Relaxed surfaces of YPd (Cmcm)

Miller indices refer to the conventional cell with roughly a = 3.7 Å, b = 10.6 Å, c = 4.5 Å. A slab's termination, or an adsorbate's site, needn't be the most stable one. Unless it was free, the lattice is the bulk crystal's, which may come from another functional.

A (010) slab (6 Pd and 6 Y atoms), relaxed in r2SCAN:
12
Lattice="3.7256 0 0 0 4.5682 0 0 0 28.6575" pbc="T T F"
Y 0 1.142 7.738
Pd 1.863 3.426 8.204
Pd 1.863 1.142 9.976
Y 0 3.426 10.517
Y 1.863 1.142 12.892
Pd 0 3.426 13.434
Pd 0 1.142 15.224
Y 1.863 3.426 15.765
Y 0 1.142 18.141
Pd 1.863 3.426 18.681
Pd 1.863 1.142 20.454
Y 0 3.426 20.92

A (111) slab (12 Pd and 12 Y atoms), relaxed in r2SCAN:
24
Lattice="5.563 0 0 -1.2476 5.7613 0 0 0 30.1344" pbc="T T F"
Y 1.338 2.898 7.839
Pd 0.169 5.702 7.868
Y 4.153 0.49 8.486
Pd 4.048 3.483 8.56
Pd 0.227 2.078 10.355
Y 0.112 5.075 10.594
Y 2.955 2.71 11.176
Pd 2.862 5.707 11.348
Pd 4.524 4.274 13.224
Y 0.103 1.511 13.351
Y 1.71 4.882 13.996
Pd 2.841 2.107 14.128
Pd 4.542 0.688 16.006
Y 4.426 3.675 16.138
Y 1.717 1.284 16.784
Pd 1.612 4.282 16.91
Pd 3.274 2.85 18.786
Y 4.428 0.085 18.958
Y 0.461 3.481 19.54
Pd 1.593 0.717 19.78
Y 3.23 2.305 21.648
Pd 2.088 5.073 21.574
Pd 0.404 2.855 22.266
Y -0.765 5.658 22.295

A (101) slab (16 Pd and 16 Y atoms), relaxed in r2SCAN:
32
Lattice="5.8948 0 0 0 10.4838 0 0 0 25.4052" pbc="T T F"
Y 2.067 6.689 7.748
Y 5.014 9.037 7.748
Pd 4.982 6.23 7.902
Pd 2.034 9.496 7.902
Pd 3.894 0.88 9.129
Y 0.971 1.472 9.109
Y 3.918 3.77 9.109
Pd 0.946 4.362 9.129
Pd 2.753 6.122 10.473
Pd 5.7 9.604 10.473
Y 5.673 6.694 10.581
Y 2.725 9.032 10.581
Pd 1.525 0.894 11.927
Pd 4.472 4.348 11.927
Y 4.466 1.435 11.958
Y 1.519 3.807 11.958
Y 3.207 6.677 13.447
Y 0.259 9.049 13.447
Pd 0.253 6.136 13.478
Pd 3.201 9.589 13.478
Y 2 1.452 14.824
Y 4.948 3.79 14.824
Pd 4.92 0.88 14.932
Pd 1.973 4.362 14.932
Pd 3.779 6.122 16.276
Y 0.808 6.714 16.296
Y 3.755 9.012 16.296
Pd 0.832 9.604 16.276
Pd 2.691 0.988 17.503
Pd 5.639 4.254 17.503
Y 5.606 1.447 17.657
Y 2.659 3.795 17.657

A (150) slab (14 Pd and 14 Y atoms), relaxed in r2SCAN:
28
Lattice="4.5682 0 0 0 10.6879 0 0 0 27.8233" pbc="T T F"
Pd 1.142 7.456 7.954
Y 3.426 5.772 8.189
Y 1.142 10.222 8.791
Pd 3.426 8.543 9.246
Pd 1.142 4.425 9.472
Y 3.426 2.555 9.946
Y 1.142 7.145 10.69
Pd 1.142 1.153 11.136
Pd 3.426 5.261 11.073
Y 3.426 9.981 11.712
Y 1.142 3.932 12.419
Pd 3.426 2.063 12.804
Pd 1.142 8.623 13.175
Y 3.426 6.721 13.645
Y 1.142 0.72 14.178
Pd 3.426 9.506 14.648
Pd 1.142 5.378 15.019
Y 3.426 3.509 15.404
Y 1.142 8.148 16.111
Pd 3.426 6.289 16.687
Pd 1.142 2.18 16.75
Y 3.426 0.296 17.134
Y 1.142 4.886 17.877
Pd 3.426 3.016 18.352
Pd 1.142 9.586 18.578
Y 3.426 7.906 19.032
Y 1.142 1.669 19.635
Pd 3.426 10.673 19.869
